Relaxed structures from a DFT study of a vacancy of In in free-standing monolayer InSe

They can include metastable forms and reference structures, such as a clean host or a free molecule. Learned potentials proposed many of the starting structures, and made any amorphous part.

A slab (In71Se72, charge -1), relaxed in HSE06:
143
Lattice="24.2335 0 0 -12.1167 20.9868 0 0 0 21" pbc="T T F"
Se 4.038 2.334 7.766
Se 12.118 2.333 7.846
Se 20.197 2.331 7.773
Se -2.001 5.813 7.808
Se 2.001 5.815 7.807
Se 8.078 9.328 7.849
Se 16.156 9.327 7.848
Se -2.018 12.825 7.847
Se 2.021 12.825 7.849
Se -8.082 16.346 7.8
Se 0.002 16.323 7.847
Se 8.083 16.346 7.808
Se 12.115 16.323 7.768
Se -6.079 19.813 7.799
Se 6.082 19.813 7.808
Se 8.069 2.327 7.861
Se 16.167 2.326 7.867
Se 6.048 5.826 7.864
Se 10.095 5.829 7.851
Se 14.141 5.828 7.852
Se 18.187 5.824 7.867
Se -4.036 9.318 7.858
Se 0.001 9.314 7.864
Se 4.038 9.32 7.858
Se 12.117 9.332 7.852
Se -6.064 12.83 7.854
Se 6.066 12.831 7.86
Se 10.096 12.837 7.867
Se 14.136 12.837 7.864
Se -4.049 16.329 7.858
Se 4.052 16.33 7.864
Se -2.025 19.824 7.853
Se 2.029 19.824 7.857
Se 0.001 2.027 8.439
Se -10.36 19.973 8.428
Se 10.362 19.973 8.438
In 4.061 0.04 9.106
In 12.117 0 9.1
In 20.173 0.04 9.117
In 2.067 3.497 9.115
In 6.01 3.47 9.094
In 10.092 3.491 9.1
In 14.143 3.491 9.103
In 18.225 3.47 9.099
In 22.168 3.497 9.119
In -4 6.969 9.1
In 0 6.959 9.099
In 4.002 6.97 9.098
In 8.069 6.994 9.102
In 12.118 6.996 9.101
In 16.166 6.994 9.103
In -6.058 10.494 9.101
In -2.018 10.491 9.103
In 2.019 10.491 9.104
In 6.059 10.494 9.104
In 10.095 10.502 9.104
In 14.14 10.503 9.102
In -8.081 14.037 9.094
In -4.04 13.993 9.099
In 0.001 13.991 9.101
In 4.042 13.993 9.105
In 8.082 14.037 9.101
In 12.117 14.048 9.097
In 10.122 17.449 9.117
In -6.089 17.508 9.09
In -2.022 17.49 9.098
In 2.023 17.49 9.103
In 6.091 17.508 9.1
In 14.113 17.45 9.108
In -4.08 20.968 9.092
In 4.081 20.968 9.099
In 0.001 0.001 10.499
In 4.061 0.042 11.878
In 12.117 0.001 11.897
In 20.173 0.041 11.89
In 2.065 3.497 11.887
In 6.01 3.47 11.9
In 10.092 3.491 11.896
In 14.143 3.491 11.899
In 18.225 3.47 11.906
In 22.169 3.497 11.891
In -4.001 6.97 11.905
In 0 6.96 11.906
In 4.002 6.97 11.904
In 8.069 6.994 11.898
In 12.117 6.996 11.9
In 16.165 6.994 11.899
In -6.058 10.494 11.899
In -2.018 10.491 11.9
In 2.019 10.491 11.901
In 6.059 10.494 11.902
In 10.095 10.503 11.9
In 14.14 10.503 11.898
In -8.081 14.038 11.899
In -4.041 13.994 11.896
In 0 13.992 11.9
In 4.041 13.993 11.901
In 8.082 14.037 11.906
In 12.117 14.049 11.903
In -6.09 17.508 11.897
In -2.022 17.49 11.895
In 2.022 17.49 11.9
In 6.091 17.507 11.907
In 10.122 17.452 11.889
In 14.113 17.451 11.88
In -4.08 20.968 11.897
In 4.081 20.968 11.905
Se 0.001 2.028 12.569
Se -10.361 19.974 12.558
Se 10.361 19.974 12.568
Se 8.068 2.325 13.131
Se 16.166 2.326 13.137
Se 6.049 5.823 13.135
Se 10.094 5.827 13.148
Se 14.14 5.828 13.149
Se 18.186 5.825 13.137
Se -4.037 9.32 13.145
Se 0 9.315 13.14
Se 4.038 9.319 13.146
Se 12.118 9.332 13.149
Se -6.065 12.833 13.141
Se 6.065 12.831 13.147
Se 10.099 12.838 13.137
Se 14.138 12.839 13.134
Se -4.051 16.331 13.134
Se 4.05 16.33 13.141
Se -2.028 19.824 13.14
Se 2.027 19.824 13.144
Se 4.04 2.33 13.228
Se 12.116 2.332 13.152
Se 20.195 2.332 13.234
Se -2.001 5.816 13.198
Se 2.003 5.815 13.196
Se 8.079 9.327 13.155
Se 16.156 9.329 13.153
Se -2.02 12.827 13.152
Se 2.019 12.826 13.155
Se -8.082 16.348 13.19
Se -0.001 16.324 13.152
Se 8.083 16.347 13.198
Se 12.12 16.325 13.23
Se -6.081 19.814 13.188
Se 6.081 19.813 13.197

A slab (In71Se72, charge -1), relaxed in HSE06:
143
Lattice="24.2335 0 0 -12.1167 20.9868 0 0 0 21" pbc="T T F"
Se 8.01 16.238 7.607
Se 5.951 19.804 7.605
Se 20.217 2.448 7.736
Se 12.228 16.284 7.74
Se 10.051 19.794 7.745
Se 16.138 2.353 7.802
Se 14.125 5.836 7.84
Se 18.179 5.86 7.844
Se 12.117 9.315 7.841
Se 16.16 9.33 7.844
Se 1.995 12.794 7.838
Se 6.036 12.774 7.802
Se 10.106 12.799 7.803
Se 14.164 12.813 7.846
Se -0.039 16.318 7.838
Se 3.991 16.295 7.753
Se 1.963 19.827 7.801
Se 8.015 2.318 7.94
Se 12.077 2.335 7.852
Se -1.997 5.805 7.917
Se 6.015 5.783 7.94
Se 10.069 5.814 7.876
Se -4.03 9.329 7.865
Se -0.003 9.282 7.915
Se 4.013 9.269 7.892
Se 8.061 9.292 7.852
Se -6.053 12.833 7.867
Se -2.03 12.819 7.87
Se -4.08 16.343 7.916
Se -8.088 16.354 7.92
Se -2.084 19.828 7.892
Se 3.952 2.281 8.039
Se 1.975 5.719 8
Se -6.177 19.837 8.001
Se -0.071 2.138 8.375
Se -10.299 19.854 8.379
In 20.07 0.037 8.811
In 10.067 17.363 8.814
In 6.057 17.489 8.905
In 18.183 3.502 9.05
In 4.029 13.979 9.043
In 8.063 13.983 9.004
In 2.004 17.487 9.043
In 4.025 20.978 9.002
In 12.082 0 9.101
In 10.063 3.484 9.139
In 14.119 3.497 9.079
In -4.025 6.995 9.125
In 8.049 6.973 9.139
In 12.103 6.987 9.103
In 16.153 6.999 9.097
In -6.056 10.495 9.108
In -2.017 10.488 9.134
In 2.012 10.477 9.134
In 6.041 10.463 9.101
In 10.088 10.479 9.08
In 14.138 10.489 9.098
In -8.071 14.003 9.127
In -4.043 13.995 9.135
In -0.004 13.989 9.101
In 12.124 13.996 9.052
In -2.037 17.491 9.134
In 5.993 3.46 9.229
In 3.993 6.948 9.193
In -0.01 6.962 9.224
In -6.092 17.497 9.226
In -4.103 20.97 9.193
In 22.105 3.534 9.303
In 14.114 17.374 9.308
In 4.005 0.023 9.44
In 2.022 3.456 9.438
In 11.749 20.774 9.528
In 20.282 0.1 11.576
In 10.228 17.514 11.579
In 6.133 17.532 11.708
In 16.256 -0.001 11.806
In 4.074 14.023 11.84
In 8.127 14.079 11.808
In 2.064 17.504 11.839
In 12.16 0.002 11.898
In 10.095 3.49 11.937
In 14.15 3.492 11.876
In 18.228 3.482 11.854
In -4.015 7.008 11.925
In 8.07 6.997 11.937
In 12.117 6.995 11.902
In 16.164 6.992 11.894
In -6.051 10.498 11.905
In -2.008 10.506 11.933
In 2.039 10.518 11.931
In 6.081 10.53 11.898
In 10.099 10.508 11.877
In 14.137 10.502 11.895
In -8.056 14.005 11.927
In -4.022 13.994 11.934
In 0.027 14.007 11.9
In 12.13 14.044 11.857
In -1.988 17.494 11.932
Se 10.693 20.164 11.923
In 6.016 3.474 12.032
In 0.006 7 12.029
In 4.027 7.009 11.993
In -6.052 17.492 12.031
In -4.034 20.97 11.994
In -1.94 3.515 12.098
In -10.043 17.55 12.103
In 1.953 3.474 12.23
In -8.132 20.942 12.231
Se 4.139 16.381 13.035
Se 8.191 16.473 12.966
Se 6.245 19.844 12.965
Se 20.181 2.241 13.118
Se 16.187 2.313 13.082
Se 14.143 5.821 13.14
Se 18.18 5.808 13.13
Se 12.113 9.337 13.141
Se 16.154 9.326 13.148
Se 14.12 12.839 13.132
Se 2.072 12.877 13.142
Se 6.118 12.905 13.087
Se 10.096 12.861 13.084
Se 0.071 16.343 13.142
Se 12.032 16.356 13.122
Se 2.119 19.833 13.086
Se 8.106 2.333 13.224
Se 12.148 2.331 13.155
Se 10.109 5.836 13.174
Se 6.073 5.854 13.224
Se -4.042 9.349 13.173
Se 0.017 9.384 13.204
Se 4.076 9.389 13.184
Se 8.092 9.354 13.156
Se -6.041 12.811 13.174
Se -1.984 12.846 13.172
Se -3.981 16.31 13.205
Se -1.948 19.822 13.184
Se -0.043 2.314 13.288
Se -2.054 5.91 13.274
Se 2.038 5.923 13.32
Se -8.025 16.253 13.277
Se -10.138 19.796 13.285
Se -5.968 19.791 13.322
Se 4.073 2.352 13.395

A slab (In71Se72, charge -2, net moment 1 μB), relaxed in r2SCAN+rVV10:
143
Lattice="24.0428 0 0 -12.0214 20.8217 0 0 0 21" pbc="T T F"
Se 4.003 2.312 7.784
Se 8.008 2.309 7.844
Se 12.023 2.316 7.829
Se 16.037 2.309 7.845
Se 20.04 2.312 7.782
Se -1.994 5.792 7.791
Se 1.997 5.792 7.792
Se 6.003 5.781 7.844
Se 10.017 5.783 7.832
Se 14.029 5.783 7.832
Se 18.042 5.781 7.844
Se 0.001 9.249 7.847
Se -4.007 9.253 7.835
Se 4.01 9.253 7.836
Se 8.017 9.254 7.829
Se 12.023 9.258 7.832
Se 16.028 9.254 7.828
Se -6.012 12.724 7.834
Se -2.001 12.725 7.829
Se 2.005 12.726 7.83
Se 6.015 12.725 7.836
Se 10.018 12.734 7.845
Se 14.027 12.734 7.844
Se -8.003 16.199 7.79
Se -4.01 16.198 7.845
Se 0.002 16.195 7.829
Se 4.014 16.199 7.848
Se 8.005 16.199 7.792
Se 12.022 16.199 7.784
Se -6.007 19.655 7.789
Se -2.002 19.668 7.835
Se 2.006 19.668 7.836
Se 6.01 19.655 7.792
Se 0.001 2.103 8.232
Se -10.201 19.771 8.231
Se 10.202 19.771 8.233
In 4.008 0.004 9.113
In 12.023 0.001 9.105
In 20.037 0.006 9.115
In 5.959 3.441 9.103
In 18.085 3.442 9.104
In 2.008 3.469 9.116
In 10.009 3.463 9.104
In 14.035 3.463 9.105
In 22.036 3.468 9.114
In -3.971 6.921 9.103
In 0.001 6.903 9.102
In 3.974 6.921 9.103
In 8.004 6.937 9.104
In 12.023 6.941 9.102
In 16.042 6.938 9.104
In -6.009 10.412 9.104
In -2.004 10.409 9.106
In 2.006 10.409 9.106
In 6.012 10.412 9.105
In 10.017 10.423 9.105
In 14.029 10.424 9.104
In -8.013 13.922 9.102
In -4.009 13.882 9.104
In 0.002 13.882 9.104
In 4.012 13.882 9.106
In 8.016 13.922 9.104
In 12.023 13.942 9.105
In 10.024 17.349 9.116
In -6.042 17.371 9.099
In -2.004 17.355 9.105
In 2.007 17.355 9.106
In 6.045 17.371 9.103
In 14.022 17.35 9.114
In -4.041 20.802 9.102
In 4.044 20.803 9.104
In 0.001 0.001 10.505
In 4.008 0.005 11.885
In 12.023 0.001 11.888
In 20.037 0.007 11.887
In 5.959 3.441 11.891
In 18.085 3.441 11.891
In 2.008 3.469 11.888
In 10.01 3.463 11.886
In 14.035 3.463 11.887
In 22.036 3.469 11.887
In -3.971 6.921 11.892
In 0.002 6.903 11.898
In 3.973 6.92 11.893
In 8.004 6.937 11.886
In 12.023 6.941 11.887
In 16.041 6.938 11.886
In -6.009 10.412 11.887
In -2.004 10.409 11.889
In 2.006 10.409 11.889
In 6.012 10.412 11.888
In 10.017 10.423 11.887
In 14.029 10.424 11.886
In -8.014 13.922 11.891
In -4.009 13.882 11.887
In 0.001 13.882 11.89
In 4.012 13.882 11.889
In 8.017 13.922 11.893
In 12.023 13.942 11.892
In 10.024 17.349 11.888
In 14.022 17.35 11.887
In -6.042 17.371 11.895
In -2.004 17.355 11.888
In 2.007 17.355 11.89
In 6.045 17.371 11.898
In -4.041 20.803 11.891
In 4.044 20.803 11.893
Se 0 2.104 12.774
Se -10.198 19.771 12.773
Se 10.201 19.771 12.772
Se 8.009 2.31 13.148
Se 16.036 2.31 13.15
Se 6.005 5.781 13.149
Se 18.04 5.782 13.149
Se 0.001 9.25 13.15
Se 10.019 12.732 13.15
Se 14.028 12.733 13.15
Se -4.01 16.198 13.147
Se 4.013 16.198 13.15
Se 4.006 2.312 13.215
Se 12.022 2.317 13.163
Se 20.039 2.314 13.216
Se -1.996 5.794 13.207
Se 1.998 5.794 13.209
Se 10.017 5.783 13.158
Se 14.028 5.784 13.158
Se -4.009 9.254 13.159
Se 4.011 9.254 13.159
Se 8.018 9.253 13.162
Se 12.023 9.257 13.158
Se 16.028 9.254 13.162
Se -6.012 12.724 13.157
Se -2.002 12.726 13.164
Se 2.004 12.726 13.165
Se 6.015 12.724 13.159
Se -8.001 16.196 13.206
Se 0.001 16.195 13.165
Se 8.005 16.197 13.209
Se 12.023 16.197 13.218
Se -6.005 19.655 13.206
Se -2.003 19.668 13.158
Se 2.005 19.669 13.16
Se 6.008 19.656 13.208

A slab (In71Se72, charge -2, net moment 1 μB), relaxed in r2SCAN+rVV10:
143
Lattice="24.0428 0 0 -12.0214 20.8217 0 0 0 21" pbc="T T F"
Se 4.006 2.313 7.784
Se 8.008 2.31 7.847
Se 12.023 2.317 7.83
Se 16.037 2.31 7.845
Se 20.041 2.313 7.783
Se -1.994 5.793 7.791
Se 1.998 5.792 7.791
Se 6.004 5.781 7.847
Se 10.017 5.784 7.835
Se 14.029 5.784 7.834
Se 18.042 5.781 7.846
Se 0.001 9.249 7.848
Se -4.008 9.253 7.837
Se 4.01 9.252 7.837
Se 8.018 9.254 7.831
Se 12.023 9.258 7.835
Se 16.028 9.254 7.831
Se -6.012 12.725 7.836
Se -2.002 12.725 7.83
Se 2.004 12.725 7.83
Se 6.014 12.724 7.836
Se 10.019 12.734 7.846
Se 14.027 12.734 7.846
Se -8.002 16.198 7.791
Se -4.011 16.199 7.847
Se 0.001 16.195 7.83
Se 4.013 16.198 7.846
Se 8.005 16.198 7.79
Se 12.023 16.199 7.782
Se -6.007 19.656 7.791
Se -2.004 19.669 7.836
Se 2.005 19.669 7.835
Se 6.009 19.655 7.79
Se 0.002 2.103 8.232
Se -10.199 19.772 8.231
Se 10.202 19.771 8.228
In 4.008 0.006 9.114
In 12.023 0.001 9.105
In 20.037 0.006 9.112
In 5.96 3.441 9.106
In 18.086 3.441 9.105
In 2.009 3.469 9.115
In 10.011 3.463 9.107
In 14.036 3.463 9.106
In 22.037 3.469 9.114
In -3.971 6.921 9.104
In 0.002 6.903 9.102
In 3.974 6.92 9.105
In 8.004 6.938 9.107
In 12.023 6.942 9.105
In 16.042 6.938 9.106
In -6.009 10.412 9.106
In -2.004 10.409 9.106
In 2.006 10.408 9.107
In 6.012 10.412 9.106
In 10.017 10.424 9.107
In 14.029 10.424 9.107
In -8.013 13.923 9.104
In -4.009 13.882 9.106
In 0.001 13.882 9.104
In 4.012 13.882 9.105
In 8.016 13.922 9.103
In 12.023 13.943 9.105
In 14.022 17.35 9.113
In -6.042 17.372 9.101
In -2.004 17.355 9.106
In 2.007 17.355 9.105
In 6.044 17.371 9.1
In 10.023 17.35 9.111
In -4.041 20.803 9.104
In 4.043 20.803 9.103
In 0.001 0 10.501
In 4.009 0.006 11.887
In 12.023 0.001 11.888
In 20.036 0.006 11.884
In 5.96 3.441 11.894
In 18.086 3.441 11.892
In 2.01 3.469 11.887
In 10.01 3.463 11.889
In 14.036 3.463 11.888
In 22.036 3.469 11.887
In -3.971 6.921 11.893
In 0.002 6.903 11.897
In 3.974 6.921 11.894
In 8.004 6.938 11.89
In 12.023 6.942 11.89
In 16.042 6.938 11.889
In -6.01 10.412 11.889
In -2.003 10.409 11.89
In 2.006 10.409 11.89
In 6.012 10.412 11.889
In 10.017 10.424 11.889
In 14.029 10.424 11.889
In -8.013 13.923 11.893
In -4.009 13.882 11.889
In 0.001 13.882 11.89
In 4.011 13.882 11.889
In 8.016 13.923 11.892
In 12.023 13.943 11.892
In 10.023 17.349 11.884
In 14.022 17.35 11.886
In -6.042 17.372 11.897
In -2.004 17.355 11.889
In 2.006 17.355 11.888
In 6.044 17.371 11.895
In -4.041 20.803 11.893
In 4.044 20.802 11.892
Se 0.001 2.104 12.771
Se -10.199 19.771 12.77
Se 10.201 19.771 12.767
Se 16.037 2.309 13.15
Se 0.001 9.25 13.15
Se -4.01 16.198 13.149
Se 4.013 16.198 13.148
Se 4.006 2.313 13.218
Se 8.009 2.31 13.151
Se 12.023 2.317 13.164
Se 20.04 2.312 13.216
Se -1.995 5.794 13.208
Se 1.998 5.794 13.209
Se 6.005 5.782 13.152
Se 10.017 5.784 13.161
Se 14.029 5.783 13.16
Se 18.041 5.781 13.15
Se -4.008 9.254 13.16
Se 4.011 9.254 13.16
Se 8.018 9.255 13.165
Se 12.023 9.258 13.161
Se 16.028 9.254 13.165
Se -6.012 12.724 13.16
Se -2.001 12.726 13.165
Se 2.004 12.726 13.165
Se 6.014 12.724 13.159
Se 10.018 12.734 13.15
Se 14.027 12.734 13.151
Se -8.002 16.198 13.208
Se 0.001 16.195 13.165
Se 8.004 16.198 13.206
Se 12.022 16.199 13.216
Se -6.005 19.655 13.209
Se -2.002 19.669 13.159
Se 2.005 19.668 13.159
Se 6.008 19.655 13.207

A slab (In71Se72, charge +2, net moment 1 μB), relaxed in HSE06:
143
Lattice="24.2335 0 0 -12.1167 20.9868 0 0 0 21" pbc="T T F"
Se 12.075 16.122 7.36
Se 7.907 16.179 7.448
Se 5.846 19.775 7.482
Se 9.94 19.758 7.467
Se -7.987 16.266 7.642
Se 16.089 2.345 7.744
Se 5.981 12.72 7.74
Se 10.048 12.727 7.693
Se 14.151 12.77 7.728
Se 3.924 16.261 7.69
Se 20.169 2.43 7.757
Se 14.101 5.827 7.824
Se 18.152 5.87 7.785
Se 8.025 9.241 7.841
Se -4.031 9.318 7.834
Se 12.093 9.286 7.796
Se 16.154 9.315 7.8
Se -6.035 12.795 7.793
Se -2.029 12.788 7.843
Se 1.965 12.759 7.816
Se -0.073 16.305 7.818
Se -10.504 19.751 7.808
Se 1.904 19.816 7.777
Se 12.043 2.33 7.863
Se 10.045 5.793 7.898
Se 3.99 9.219 7.916
Se -0.008 9.256 7.91
Se -4.061 16.323 7.862
Se -2.143 19.833 7.93
Se 7.995 2.31 8.011
Se 5.989 5.717 8.027
Se 1.983 5.676 8.068
Se -2.004 5.805 8.057
Se -6.201 19.832 8.083
Se 3.932 2.234 8.246
Se -0.03 2.144 8.414
In 9.999 17.3 8.533
In 14.036 17.252 8.66
In 7.869 20.921 8.651
In 5.996 17.455 8.794
In 8.017 13.942 8.889
In 12.073 13.933 8.879
In 3.975 20.969 8.948
In 18.082 3.532 8.996
In 10.063 10.444 9.036
In 14.118 10.463 9.032
In 4.003 13.953 9
In 16.153 13.958 8.978
In 1.975 17.47 9.015
In -8.436 20.759 9.024
In 12.063 -0.001 9.109
In 14.097 3.497 9.068
In 12.091 6.985 9.097
In 16.123 6.999 9.068
In 20.114 7.027 9.121
In 6.026 10.444 9.091
In -2.027 10.471 9.126
In 2.001 10.469 9.141
In 18.164 10.477 9.069
In -4.042 13.962 9.083
In -0.016 13.973 9.084
In -6.101 17.399 9.119
In -2.042 17.472 9.132
In 10.076 3.493 9.185
In 22.093 3.468 9.203
In 8.047 6.962 9.172
In 11.638 20.67 9.229
In 8.028 0.007 9.273
In 3.997 6.946 9.259
In 0.036 7.002 9.27
In 6.048 3.447 9.358
In 2.013 3.49 9.557
In 10.21 17.481 11.299
In 20.25 0.01 11.407
In -9.989 17.323 11.431
Se -9.542 20.2 11.391
In 6.123 17.521 11.599
In 8.118 14.079 11.691
In 12.129 14.074 11.692
Se 10.733 20.125 11.66
In 18.138 3.53 11.79
In 10.115 10.541 11.834
In 14.125 10.511 11.831
In -8.076 13.997 11.792
In 4.074 14.023 11.797
In 2.068 17.495 11.813
In 4.141 20.981 11.754
In 12.203 0.009 11.907
In 14.157 3.502 11.87
In 12.128 7.023 11.899
In 16.143 7.009 11.873
In 20.127 7.053 11.912
In -2.022 10.513 11.928
In 2.038 10.54 11.943
In 18.158 10.511 11.872
In 6.091 10.553 11.889
In -4.026 13.985 11.883
In 0.025 14.006 11.885
In -6.039 17.433 11.92
In -1.975 17.482 11.929
In 10.157 3.53 11.988
In 8.115 7.056 11.972
In 8.228 0.05 12.065
In 0.056 7.074 12.064
In 4.051 7.052 12.059
In -1.92 3.493 12.211
In 6.17 3.582 12.152
In 1.963 3.57 12.337
Se 8.251 16.504 12.795
Se 12.152 16.524 12.814
In 4.349 0.153 12.921
Se 20.166 2.195 12.907
Se 6.272 19.828 12.882
Se 6.141 12.941 13.041
Se 10.128 12.942 12.98
Se 14.099 12.897 13.012
Se 4.167 16.388 12.981
Se 16.196 2.295 13.064
Se 14.146 5.83 13.135
Se 18.152 5.804 13.136
Se 12.118 9.378 13.116
Se 16.133 9.352 13.114
Se -6.093 12.864 13.107
Se 2.076 12.898 13.133
Se 0.074 16.34 13.135
Se -8.17 16.378 13.055
Se 2.153 19.823 13.07
Se -0.002 2.218 13.241
Se 12.182 2.328 13.183
Se -2.064 5.911 13.174
Se 10.134 5.87 13.211
Se -4.069 9.37 13.174
Se 0.005 9.422 13.244
Se 4.082 9.428 13.211
Se 8.118 9.416 13.16
Se -2.007 12.857 13.155
Se -4.017 16.311 13.173
Se -1.893 19.8 13.226
Se 8.176 2.353 13.347
Se 6.111 5.929 13.315
Se 2.046 5.968 13.424
Se -5.789 19.675 13.448
Se 4.138 2.561 13.64

A slab (In71Se72, charge +1, net moment 2 μB), relaxed in HSE06:
143
Lattice="24.2335 0 0 -12.1167 20.9868 0 0 0 21" pbc="T T F"
Se 8.078 2.319 7.847
Se 12.111 2.328 7.845
Se 16.139 2.333 7.833
Se -2.016 5.834 7.777
Se 6.067 5.835 7.835
Se 10.098 5.826 7.848
Se 14.136 5.831 7.848
Se -0.005 9.333 7.844
Se 4.037 9.331 7.84
Se 8.078 9.329 7.844
Se 12.117 9.329 7.844
Se 16.153 9.328 7.842
Se -6.066 12.829 7.85
Se -2.025 12.829 7.843
Se 2.014 12.821 7.847
Se -8.083 16.34 7.807
Se -0.003 16.322 7.847
Se 4.034 16.317 7.841
Se 8.082 16.326 7.791
Se 12.12 16.298 7.767
Se -6.073 19.801 7.789
Se 2.012 19.816 7.841
Se 4.065 2.323 7.876
Se 20.18 2.345 7.879
Se 2.001 5.84 7.922
Se 18.176 5.834 7.851
Se -4.042 9.323 7.86
Se 6.06 12.829 7.853
Se 10.097 12.825 7.855
Se 14.14 12.827 7.856
Se -4.051 16.324 7.855
Se -2.036 19.82 7.855
Se 6.061 19.8 7.919
Se -10.372 19.951 8.426
Se -0.032 2.015 8.487
Se 10.403 19.931 8.473
In 2.026 3.475 9.001
In 8.111 20.978 9
In 16.112 0.021 9.104
In 6.098 3.519 9.104
In 10.097 3.495 9.101
In 14.119 3.504 9.101
In 18.125 3.516 9.106
In -2.066 3.577 9.129
In -4.026 6.987 9.098
In -0.066 7.024 9.107
In 4.084 7.021 9.106
In 8.09 7.004 9.1
In 12.116 7.002 9.101
In 16.148 7.007 9.102
In -2.027 10.507 9.103
In 2.018 10.494 9.103
In 6.065 10.496 9.1
In 10.1 10.492 9.102
In 14.136 10.494 9.102
In 18.164 10.499 9.103
In -8.081 14.019 9.097
In -4.046 13.99 9.102
In -0.007 13.991 9.102
In 4.032 13.983 9.101
In 8.084 14.004 9.095
In 12.121 14.005 9.096
In 6.072 17.415 9.103
In 10.122 17.368 9.11
In 14.115 17.406 9.111
In -6.079 17.491 9.095
In -2.027 17.483 9.102
In 2.014 17.483 9.101
In -8.034 20.949 9.116
In -4.076 20.966 9.097
In -0.014 20.985 9.101
In -12.015 20.902 10.497
In 12.103 -0.002 11.902
In 16.111 0.021 11.899
In 6.098 3.519 11.899
In 10.097 3.495 11.902
In 14.118 3.504 11.903
In 18.125 3.516 11.901
In -2.062 3.575 11.89
In -4.026 6.988 11.91
In -0.066 7.025 11.904
In 4.084 7.022 11.9
In 8.09 7.004 11.903
In 12.115 7.002 11.902
In 16.148 7.007 11.903
In -2.027 10.508 11.903
In 2.018 10.495 11.902
In 6.065 10.497 11.902
In 10.1 10.493 11.9
In 14.135 10.495 11.901
In 18.163 10.5 11.902
In -8.081 14.019 11.904
In -4.046 13.991 11.901
In -0.007 13.991 11.902
In 4.032 13.984 11.901
In 8.084 14.004 11.905
In 12.121 14.005 11.905
In 6.072 17.416 11.897
In 10.121 17.366 11.887
In 14.114 17.406 11.887
In -6.08 17.491 11.906
In -2.027 17.484 11.9
In 2.014 17.484 11.901
In -8.033 20.951 11.884
In -4.076 20.966 11.906
In 2.021 3.474 12.018
In 8.108 20.982 11.999
Se -0.032 2.013 12.529
Se 10.402 19.933 12.519
Se -10.373 19.953 12.57
Se 4.067 2.321 13.129
Se 20.177 2.344 13.129
Se 2.003 5.843 13.088
Se -4.042 9.324 13.146
Se 6.06 12.83 13.149
Se 10.097 12.826 13.146
Se 14.139 12.828 13.146
Se -4.051 16.325 13.147
Se -2.036 19.82 13.147
Se 6.061 19.8 13.083
Se 8.079 2.319 13.156
Se 12.111 2.328 13.159
Se 16.138 2.333 13.171
Se -2.017 5.837 13.233
Se 6.068 5.835 13.169
Se 10.098 5.826 13.155
Se 14.135 5.831 13.155
Se 18.175 5.834 13.156
Se -0.005 9.336 13.163
Se 4.038 9.333 13.165
Se 8.079 9.33 13.159
Se 12.116 9.329 13.158
Se 16.152 9.329 13.162
Se -6.067 12.831 13.153
Se -2.025 12.831 13.162
Se 2.014 12.823 13.156
Se -8.084 16.342 13.194
Se -0.003 16.323 13.156
Se 4.035 16.318 13.16
Se 8.083 16.327 13.208
Se 12.119 16.3 13.233
Se -6.074 19.801 13.213
Se 2.012 19.816 13.161
